Relaxed crystal structures

ScBe12 (I4/mmm), relaxed in r2SCAN:
{"group": "I4/mmm", "cell": {"a": 7.478, "c": 4.195}, "sites": [["Sc", "2a", 0, 0, 0], ["Be", "8f", 0.25, 0.25, 0.25], ["Be", "8i", 0.3537, 0, 0], ["Be", "8j", 0.2765, 0.5, 0]]}

RuBe12 (I4/mmm), relaxed in PBE:
{"group": "I4/mmm", "cell": {"a": 7.194, "c": 4.134}, "sites": [["Ru", "2a", 0, 0, 0], ["Be", "8f", 0.25, 0.25, 0.25], ["Be", "8i", 0.3479, 0, 0], ["Be", "8j", 0.2881, 0.5, 0]]}

AuBe12 (I4/mmm), relaxed in PBE:
{"group": "I4/mmm", "cell": {"a": 7.33, "c": 4.271}, "sites": [["Au", "2a", 0, 0, 0], ["Be", "8f", 0.25, 0.25, 0.25], ["Be", "8i", 0.3526, 0, 0], ["Be", "8j", 0.2651, 0.5, 0]]}

ReBe12 (I4/mmm), relaxed in r2SCAN:
{"group": "I4/mmm", "cell": {"a": 7.168, "c": 4.155}, "sites": [["Re", "2a", 0, 0, 0], ["Be", "8f", 0.25, 0.25, 0.25], ["Be", "8i", 0.3493, 0, 0], ["Be", "8j", 0.2905, 0.5, 0]]}

ScNi4Be8 (I4/mmm), relaxed in r2SCAN:
{"group": "I4/mmm", "cell": {"a": 7.478, "c": 4.641}, "sites": [["Sc", "2a", 0, 0, 0], ["Ni", "8f", 0.25, 0.25, 0.25], ["Be", "8i", 0.3479, 0, 0], ["Be", "8j", 0.276, 0.5, 0]]}

ScFe4Be8 (I4/mmm), relaxed in PBE:
{"group": "I4/mmm", "cell": {"a": 7.554, "c": 4.679}, "sites": [["Sc", "2a", 0, 0, 0], ["Fe", "8f", 0.25, 0.25, 0.25], ["Be", "8i", 0.3396, 0, 0], ["Be", "8j", 0.2672, 0.5, 0]]}

CoBe12 (I4/mmm), relaxed in PBE:
{"group": "I4/mmm", "cell": {"a": 7.154, "c": 4.088}, "sites": [["Co", "2a", 0, 0, 0], ["Be", "8f", 0.25, 0.25, 0.25], ["Be", "8i", 0.3447, 0, 0], ["Be", "8j", 0.2865, 0.5, 0]]}

HfBe12 (I4/mmm), relaxed in r2SCAN:
{"group": "I4/mmm", "cell": {"a": 7.447, "c": 4.184}, "sites": [["Hf", "2a", 0, 0, 0], ["Be", "8f", 0.25, 0.25, 0.25], ["Be", "8i", 0.3541, 0, 0], ["Be", "8j", 0.2769, 0.5, 0]]}

ZrNi4Be8 (I4/mmm), relaxed in PBE:
{"group": "I4/mmm", "cell": {"a": 7.757, "c": 4.261}, "sites": [["Zr", "2a", 0, 0, 0], ["Be", "8f", 0.25, 0.25, 0.25], ["Be", "8i", 0.3579, 0, 0], ["Ni", "8j", 0.2661, 0.5, 0]]}
